Relaxed structures: F-43m BeTe(111)A on P41212 TeO2(110)

8 cells of BeTe(111)A on 2 of TeO2(110), with [10-1] along [001]; the film is strained by −2.3% and −4.8% in the plane and +1.5% along its normal. The learned potential PET-MAD placed the film on the substrate, for up to three pairs of terminations. DFT then relaxed up to 6 Å on each side of the interface, with the rest of the substrate held and the rest of the film rigid, and the same atoms of each slab alone.

The interface (56 Be, 96 O and 104 Te atoms), relaxed in r2SCAN+rVV10:
256
Lattice="0 7.6001 0 -13.5083 0 0 0 0 57.6" pbc="T T F"
O -8.369 2.938 6.591
O -1.615 2.938 6.591
Te -9.871 2.231 7.288
Te -3.117 2.231 7.288
Te -7.262 7.58 7.396
Te -0.508 7.58 7.396
O -9.163 0.399 7.594
O -2.409 0.399 7.594
O -13.187 1.213 8.514
O -6.433 1.213 8.514
O -7.305 6.059 8.463
O -0.55 6.059 8.463
O -9.71 2.478 9.196
O -2.956 2.478 9.196
O -10.588 5.314 9.3
O -3.834 5.314 9.3
O -12.237 3.252 10.069
O -5.483 3.252 10.069
O -8.152 4.215 10.322
O -1.398 4.215 10.322
Te -10.238 3.938 10.447
Te -3.483 3.938 10.447
Te -6.966 5.653 10.544
Te -0.212 5.653 10.544
Te -13.419 1.886 10.587
Te -6.665 1.886 10.587
Te -10.203 7.555 10.717
Te -3.449 7.555 10.717
O -8.158 7.076 10.946
O -1.403 7.076 10.946
O -12.25 0.441 11.018
O -5.496 0.441 11.018
O -9.763 1.356 11.936
O -3.009 1.356 11.936
O -10.59 6.146 11.935
O -3.836 6.146 11.935
O -13.097 2.395 12.602
O -6.343 2.395 12.602
O -7.132 5.246 12.644
O -0.378 5.246 12.644
O -8.795 3.311 13.558
O -2.041 3.311 13.558
O -11.467 4.289 13.558
O -4.713 4.289 13.558
Te -6.754 3.8 13.811
Te 0 3.8 13.811
Te -9.977 1.9 13.966
Te -3.223 1.9 13.966
Te -10.286 5.7 13.966
Te -3.531 5.7 13.966
Te -6.754 0 14.12
Te 0 0 14.12
O -8.795 0.489 14.373
O -2.041 0.489 14.373
O -11.467 7.111 14.373
O -4.713 7.111 14.373
O -13.101 1.411 15.301
O -6.347 1.411 15.301
O -7.161 6.189 15.301
O -0.407 6.189 15.301
O -9.724 2.389 16.007
O -2.97 2.389 16.007
O -10.539 5.211 16.007
O -3.784 5.211 16.007
O -12.172 3.311 16.935
O -5.418 3.311 16.935
O -8.09 4.289 16.935
O -1.336 4.289 16.935
Te -10.131 3.8 17.188
Te -3.377 3.8 17.188
Te -13.354 1.9 17.343
Te -6.6 1.9 17.343
Te -6.909 5.7 17.343
Te -0.154 5.7 17.343
Te -10.131 0 17.497
Te -3.377 0 17.497
O -12.172 0.489 17.75
O -5.418 0.489 17.75
O -8.09 7.111 17.75
O -1.336 7.111 17.75
O -9.724 1.411 18.678
O -2.97 1.411 18.678
O -10.539 6.189 18.678
O -3.784 6.189 18.678
O -13.101 2.389 19.384
O -6.347 2.389 19.384
O -7.161 5.211 19.384
O -0.407 5.211 19.384
O -8.795 3.311 20.312
O -2.041 3.311 20.312
O -11.467 4.289 20.312
O -4.713 4.289 20.312
Te -6.754 3.8 20.565
Te 0 3.8 20.565
Te -9.977 1.9 20.72
Te -3.223 1.9 20.72
Te -10.286 5.7 20.72
Te -3.531 5.7 20.72
Te -6.754 0 20.874
Te 0 0 20.874
O -8.795 0.489 21.127
O -2.041 0.489 21.127
O -11.467 7.111 21.127
O -4.713 7.111 21.127
O -13.13 1.468 21.974
O -6.382 1.47 21.981
O -7.188 6.229 22.127
O -0.426 6.222 22.152
O -2.804 2.462 22.732
O -9.603 2.434 22.769
O -3.647 5.199 22.769
O -10.356 5.255 22.774
O -12.075 3.395 23.518
O -5.314 3.248 23.59
Te -10.073 3.817 23.972
Te -3.385 3.751 23.997
O -7.967 4.275 24.034
Te -6.497 1.839 24.096
Te -13.227 1.997 24.071
Te -6.736 5.726 24.12
Te -13.489 5.855 24.108
O -5.254 0.426 24.178
O -11.959 0.618 24.232
O -1.161 4.395 24.219
Te -3.202 0.229 24.259
Te -9.916 0.276 24.326
O -1.133 7.212 24.712
O -7.885 7.057 24.762
O -2.977 1.752 25.255
O -9.534 1.678 25.421
O -10.596 6.528 25.588
O -3.723 6.573 25.689
O -12.736 2.419 26.026
O -6.02 2.16 26.063
O -6.125 4.985 26.157
O -12.754 5.2 26.407
Te -6.634 3.534 27.195
Te -13.438 3.672 27.227
Te -10.588 5.907 27.395
Te -3.422 6.378 27.584
Te -1.428 0.566 27.865
Te -8.187 7.027 28.16
O -5.129 3.497 28.319
O -12.022 3.424 28.432
O -11.738 7.008 28.388
O -4.93 7.134 28.443
Be -5.072 3.29 29.839
Be -11.79 3.286 29.937
Be -11.721 7.026 29.932
Be -4.958 7.14 29.991
Be -8.405 1.097 30.171
Be -1.687 1.152 30.201
Be -8.341 5.414 30.161
Te -7.314 3.244 30.808
Be -1.62 5.082 30.811
Te -10.638 1.347 30.929
Te -3.888 1.426 30.985
Te -0.466 3.103 31.022
Te -10.589 5.154 30.987
Te -3.913 5.152 30.991
Te -0.391 6.998 31.147
Te -7.077 7.067 31.27
Be -10.572 1.348 33.392
Be -3.826 1.35 33.419
Be -7.209 3.24 33.361
Be -10.565 5.141 33.435
Be -0.441 3.228 33.478
Be -3.822 5.148 33.464
Be -0.425 7.038 33.531
Be -7.176 7.047 33.602
Te -12.8 1.342 34.33
Te -6.046 1.342 34.33
Te -9.423 3.242 34.33
Te -2.669 3.242 34.33
Te -12.8 5.142 34.33
Te -6.046 5.142 34.33
Te -9.423 7.042 34.33
Te -2.669 7.042 34.33
Be -12.817 1.341 36.772
Be -6.063 1.341 36.772
Be -9.44 3.241 36.772
Be -2.686 3.241 36.772
Be -12.817 5.141 36.772
Be -6.063 5.141 36.772
Be -9.44 7.041 36.772
Be -2.686 7.041 36.772
Te -8.297 1.342 37.639
Te -1.543 1.342 37.639
Te -11.674 3.242 37.639
Te -4.92 3.242 37.639
Te -8.297 5.142 37.639
Te -1.543 5.142 37.639
Te -11.674 7.042 37.639
Te -4.92 7.042 37.639
Be -8.314 1.341 40.081
Be -1.56 1.341 40.081
Be -11.691 3.241 40.081
Be -4.937 3.241 40.081
Be -8.314 5.141 40.081
Be -1.56 5.141 40.081
Be -11.691 7.041 40.081
Be -4.937 7.041 40.081
Te -10.549 1.342 40.947
Te -3.795 1.342 40.947
Te -7.172 3.242 40.947
Te -0.417 3.242 40.947
Te -10.549 5.142 40.947
Te -3.795 5.142 40.947
Te -7.172 7.042 40.947
Te -0.417 7.042 40.947
Be -10.566 1.341 43.39
Be -3.812 1.341 43.39
Be -7.189 3.241 43.39
Be -0.435 3.241 43.39
Be -10.566 5.141 43.39
Be -3.812 5.141 43.39
Be -7.189 7.041 43.39
Be -0.435 7.041 43.39
Te -12.8 1.342 44.256
Te -6.046 1.342 44.256
Te -9.423 3.242 44.256
Te -2.669 3.242 44.256
Te -12.8 5.142 44.256
Te -6.046 5.142 44.256
Te -9.423 7.042 44.256
Te -2.669 7.042 44.256
Be -6.029 1.328 46.694
Be -12.782 1.364 46.694
Be -9.435 3.246 46.692
Be -2.659 3.245 46.68
Be -12.783 5.128 46.694
Be -6.028 5.164 46.694
Be -9.413 7.045 46.68
Be -2.681 7.046 46.692
Te -11.646 3.247 47.547
Te -4.892 7.047 47.547
Te -1.51 1.333 47.56
Te -8.265 1.359 47.559
Te -4.907 3.247 47.556
Te -8.264 5.133 47.56
Te -1.511 5.159 47.559
Te -11.661 7.047 47.556
Be -8.5 0.937 49.914
Be -1.748 1.755 49.913
Be -4.386 3.245 49.899
Be -1.746 4.737 49.914
Be -8.502 5.555 49.913
Be -11.14 7.045 49.899
Be -11.64 3.247 49.966
Be -4.886 7.047 49.966
Te -3.759 1.309 51.024
Te -10.512 1.385 51.021
Te -0.326 3.246 51.019
Te -10.513 5.109 51.024
Te -3.758 5.185 51.021
Te -7.081 7.046 51.019

The strained slab of F-43m BeTe(111)A alone (56 Be and 56 Te atoms), relaxed in r2SCAN+rVV10:
112
Lattice="0 7.6001 0 -13.5083 0 0 0 0 36" pbc="T T F"
Te -13.366 0.432 6.505
Te -7.196 7.088 6.731
Be -1.227 1.088 8.328
Be -12.048 7.265 8.356
Be -8.129 1.026 8.516
Be -8.12 5.521 8.484
Be -5.39 7.13 8.496
Be -4.959 3.176 9.046
Be -11.609 3.318 8.993
Be -1.586 5.133 9.118
Te -3.733 1.233 9.179
Te -7.272 3.257 9.238
Te -10.527 5.347 9.155
Te -10.497 1.312 9.333
Te -3.913 5.22 9.317
Te -0.422 3.15 9.423
Te -0.434 6.998 9.789
Te -7.183 7.063 10.007
Be -10.539 1.342 11.839
Be -3.794 1.324 11.794
Be -7.21 3.246 11.812
Be -10.55 5.171 11.782
Be -0.437 3.243 11.908
Be -3.816 5.164 11.875
Be -0.439 7.042 12.103
Be -7.191 7.049 12.253
Te -12.794 1.347 12.787
Te -6.04 1.347 12.787
Te -9.417 3.247 12.787
Te -2.663 3.247 12.787
Te -12.794 5.147 12.787
Te -6.04 5.147 12.787
Te -9.417 7.047 12.787
Te -2.663 7.047 12.787
Be -12.811 1.345 15.229
Be -6.057 1.345 15.229
Be -9.434 3.245 15.229
Be -2.68 3.245 15.229
Be -12.811 5.145 15.229
Be -6.057 5.145 15.229
Be -9.434 7.045 15.229
Be -2.68 7.045 15.229
Te -8.291 1.347 16.096
Te -1.537 1.347 16.096
Te -11.668 3.247 16.096
Te -4.914 3.247 16.096
Te -8.291 5.147 16.096
Te -1.537 5.147 16.096
Te -11.668 7.047 16.096
Te -4.914 7.047 16.096
Be -8.309 1.345 18.538
Be -1.554 1.345 18.538
Be -11.686 3.245 18.538
Be -4.931 3.245 18.538
Be -8.309 5.145 18.538
Be -1.554 5.145 18.538
Be -11.686 7.045 18.538
Be -4.931 7.045 18.538
Te -10.543 1.347 19.405
Te -3.789 1.347 19.405
Te -7.166 3.247 19.405
Te -0.412 3.247 19.405
Te -10.543 5.147 19.405
Te -3.789 5.147 19.405
Te -7.166 7.047 19.405
Te -0.412 7.047 19.405
Be -10.56 1.345 21.847
Be -3.806 1.345 21.847
Be -7.183 3.245 21.847
Be -0.429 3.245 21.847
Be -10.56 5.145 21.847
Be -3.806 5.145 21.847
Be -7.183 7.045 21.847
Be -0.429 7.045 21.847
Te -12.794 1.347 22.714
Te -6.04 1.347 22.714
Te -9.417 3.247 22.714
Te -2.663 3.247 22.714
Te -12.794 5.147 22.714
Te -6.04 5.147 22.714
Te -9.417 7.047 22.714
Te -2.663 7.047 22.714
Be -2.653 3.249 25.137
Be -9.429 3.25 25.15
Be -9.408 7.049 25.137
Be -2.675 7.05 25.15
Be -6.023 1.332 25.152
Be -12.776 1.369 25.151
Be -12.777 5.132 25.152
Be -6.022 5.169 25.151
Te -1.504 1.338 26.017
Te -8.259 1.364 26.016
Te -11.64 3.252 26.004
Te -4.901 3.252 26.013
Te -8.258 5.138 26.017
Te -1.505 5.164 26.016
Te -11.655 7.052 26.013
Te -4.886 7.052 26.004
Be -8.494 0.942 28.371
Be -1.742 1.76 28.371
Be -4.38 3.25 28.357
Be -11.634 3.252 28.423
Be -1.74 4.742 28.371
Be -8.496 5.56 28.371
Be -11.134 7.05 28.357
Be -4.88 7.052 28.423
Te -3.753 1.314 29.481
Te -10.506 1.389 29.478
Te -0.321 3.251 29.477
Te -10.507 5.114 29.481
Te -3.752 5.189 29.478
Te -7.075 7.051 29.477

The interface (56 Be, 96 O and 104 Te atoms), relaxed in r2SCAN+rVV10:
256
Lattice="0 7.6001 0 -13.5083 0 0 0 0 57.6" pbc="T T F"
O -8.707 0.999 6.645
O -1.953 0.999 6.645
Te -13.436 0.448 7.109
Te -6.682 0.448 7.109
Te -10.224 1.982 7.113
Te -3.47 1.982 7.113
O -11.292 0.449 7.378
O -4.538 0.449 7.378
O -13.38 1.951 8.221
O -6.626 1.951 8.221
O -7.098 6.646 8.246
O -0.343 6.646 8.246
O -9.777 2.397 8.924
O -3.023 2.397 8.924
O -10.597 5.323 8.987
O -3.843 5.323 8.987
O -8.072 4.394 9.732
O -1.318 4.394 9.732
O -12.178 3.455 10.074
O -5.424 3.455 10.074
Te -10.144 4.003 10.15
Te -3.39 4.003 10.15
Te -6.894 5.776 10.243
Te -0.14 5.776 10.243
Te -13.394 2.041 10.348
Te -6.64 2.041 10.348
Te -10.146 7.571 10.438
Te -3.392 7.571 10.438
O -12.237 0.549 10.517
O -5.483 0.549 10.517
O -8.149 7.1 10.8
O -1.395 7.1 10.8
O -10.64 6.176 11.647
O -3.886 6.176 11.647
O -9.803 1.386 11.663
O -3.049 1.386 11.663
O -7.152 5.154 12.282
O -0.398 5.154 12.282
O -13.082 2.323 12.423
O -6.328 2.323 12.423
O -8.795 3.311 13.289
O -2.041 3.311 13.289
O -11.467 4.289 13.289
O -4.713 4.289 13.289
Te -6.754 3.8 13.542
Te 0 3.8 13.542
Te -9.977 1.9 13.696
Te -3.223 1.9 13.696
Te -10.286 5.7 13.696
Te -3.531 5.7 13.696
Te -6.754 0 13.85
Te 0 0 13.85
O -8.795 0.489 14.103
O -2.041 0.489 14.103
O -11.467 7.111 14.103
O -4.713 7.111 14.103
O -13.101 1.411 15.032
O -6.347 1.411 15.032
O -7.161 6.189 15.032
O -0.407 6.189 15.032
O -9.724 2.389 15.737
O -2.97 2.389 15.737
O -10.539 5.211 15.737
O -3.784 5.211 15.737
O -12.172 3.311 16.666
O -5.418 3.311 16.666
O -8.09 4.289 16.666
O -1.336 4.289 16.666
Te -10.131 3.8 16.919
Te -3.377 3.8 16.919
Te -13.354 1.9 17.073
Te -6.6 1.9 17.073
Te -6.909 5.7 17.073
Te -0.154 5.7 17.073
Te -10.131 0 17.227
Te -3.377 0 17.227
O -12.172 0.489 17.48
O -5.418 0.489 17.48
O -8.09 7.111 17.48
O -1.336 7.111 17.48
O -9.724 1.411 18.409
O -2.97 1.411 18.409
O -10.539 6.189 18.409
O -3.784 6.189 18.409
O -13.101 2.389 19.114
O -6.347 2.389 19.114
O -7.161 5.211 19.114
O -0.407 5.211 19.114
O -8.795 3.311 20.043
O -2.041 3.311 20.043
O -11.467 4.289 20.043
O -4.713 4.289 20.043
Te -6.754 3.8 20.296
Te 0 3.8 20.296
Te -9.977 1.9 20.45
Te -3.223 1.9 20.45
Te -10.286 5.7 20.45
Te -3.531 5.7 20.45
Te -6.754 0 20.605
Te 0 0 20.605
O -8.795 0.489 20.857
O -2.041 0.489 20.857
O -11.467 7.111 20.857
O -4.713 7.111 20.857
O -7.215 6.135 21.716
O -13.082 1.413 21.772
O -0.39 6.165 21.774
O -6.332 1.342 21.856
O -9.668 2.409 22.479
O -10.49 5.19 22.49
O -3.779 5.192 22.512
O -2.967 2.324 22.572
O -12.152 3.297 23.424
O -5.386 3.312 23.446
O -1.337 4.309 23.405
O -8.016 4.347 23.649
Te -10.149 3.776 23.714
Te -3.378 3.792 23.708
Te -13.389 1.908 23.81
Te -6.856 5.828 23.764
Te -0.199 5.771 23.802
Te -6.644 1.969 23.903
Te -10.099 0.212 23.986
Te -3.407 0.187 24.145
O -1.363 7.217 24.098
O -8.065 7.225 24.16
O -12.199 0.523 24.273
O -5.447 0.62 24.475
O -9.736 1.616 25.078
O -2.937 1.465 25.348
O -10.422 6.323 25.295
O -3.577 6.322 25.583
O -13.416 2.563 25.807
O -6.587 5.547 25.844
O -6.582 2.694 25.89
O -0.673 5.381 25.862
O -8.975 4.344 26.745
O -11.636 4.464 26.785
Te -13.473 4.025 26.934
Te -7.093 4.144 26.944
Te -10.271 5.956 27.154
Te -3.043 6.855 27.324
Te -8.226 0.479 27.71
Te -12.425 0.334 27.978
O -4.789 6.95 27.989
O -2.626 5.171 28.105
Be -6.107 7.358 28.465
Be -2.341 4.882 29.605
Be -12.377 2.259 29.891
Be -8.858 0.633 30.009
Be -12.438 6.543 29.964
Te -13.506 4.437 30.555
Be -9.028 4.434 30.619
Be -5.704 2.648 30.67
Te -3.369 2.781 30.727
Be -2.329 0.721 30.752
Te -10.174 2.462 30.817
Te -6.746 4.682 30.819
Te -6.675 0.604 30.917
Te -10.182 6.416 30.907
Te -3.521 6.413 31.001
Te -0.062 0.666 31.163
Be -13.484 4.486 33.186
Be -10.109 2.578 33.304
Be -3.346 2.609 33.291
Be -6.729 4.501 33.293
Be -10.106 6.389 33.347
Be -6.704 0.674 33.353
Be -3.33 6.383 33.358
Be -13.482 0.689 33.498
Te -11.246 0.687 34.199
Te -4.492 0.687 34.199
Te -7.869 2.587 34.199
Te -1.115 2.587 34.199
Te -11.246 4.487 34.199
Te -4.492 4.487 34.199
Te -7.869 6.388 34.199
Te -1.115 6.388 34.199
Be -11.229 0.686 36.641
Be -4.475 0.686 36.641
Be -7.852 2.586 36.641
Be -1.098 2.586 36.641
Be -11.229 4.486 36.641
Be -4.475 4.486 36.641
Be -7.852 6.386 36.641
Be -1.098 6.386 36.641
Te -8.995 0.687 37.508
Te -2.24 0.687 37.508
Te -12.372 2.587 37.508
Te -5.617 2.587 37.508
Te -8.995 4.487 37.508
Te -2.24 4.487 37.508
Te -12.372 6.388 37.508
Te -5.617 6.388 37.508
Be -8.977 0.686 39.95
Be -2.223 0.686 39.95
Be -12.354 2.586 39.95
Be -5.6 2.586 39.95
Be -8.977 4.486 39.95
Be -2.223 4.486 39.95
Be -12.354 6.386 39.95
Be -5.6 6.386 39.95
Te -13.497 0.687 40.816
Te -6.743 0.687 40.816
Te -10.12 2.587 40.816
Te -3.366 2.587 40.816
Te -13.497 4.487 40.816
Te -6.743 4.487 40.816
Te -10.12 6.388 40.816
Te -3.366 6.388 40.816
Be -13.48 0.686 43.258
Be -6.726 0.686 43.258
Be -10.103 2.586 43.258
Be -3.349 2.586 43.258
Be -13.48 4.486 43.258
Be -6.726 4.486 43.258
Be -10.103 6.386 43.258
Be -3.349 6.386 43.258
Te -11.246 0.687 44.125
Te -4.492 0.687 44.125
Te -7.869 2.587 44.125
Te -1.115 2.587 44.125
Te -11.246 4.487 44.125
Te -4.492 4.487 44.125
Te -7.869 6.388 44.125
Te -1.115 6.388 44.125
Be -4.501 0.69 46.549
Be -11.255 4.49 46.549
Be -11.234 0.691 46.561
Be -7.886 2.573 46.563
Be -1.133 2.609 46.562
Be -4.48 4.491 46.561
Be -7.887 6.409 46.562
Be -1.132 6.373 46.563
Te -9.023 0.692 47.416
Te -2.254 0.692 47.425
Te -12.405 2.578 47.429
Te -5.65 2.604 47.428
Te -9.008 4.492 47.425
Te -2.269 4.492 47.416
Te -12.404 6.405 47.428
Te -5.651 6.378 47.429
Be -9.029 0.692 49.835
Be -2.775 0.69 49.768
Be -5.415 2.183 49.782
Be -12.167 3 49.782
Be -9.529 4.49 49.768
Be -2.275 4.492 49.835
Be -12.169 5.982 49.782
Be -5.413 6.8 49.782
Te -6.834 0.692 50.888
Te -10.156 2.555 50.893
Te -3.403 2.63 50.889
Te -0.08 4.492 50.888
Te -10.157 6.43 50.889
Te -3.402 6.355 50.893
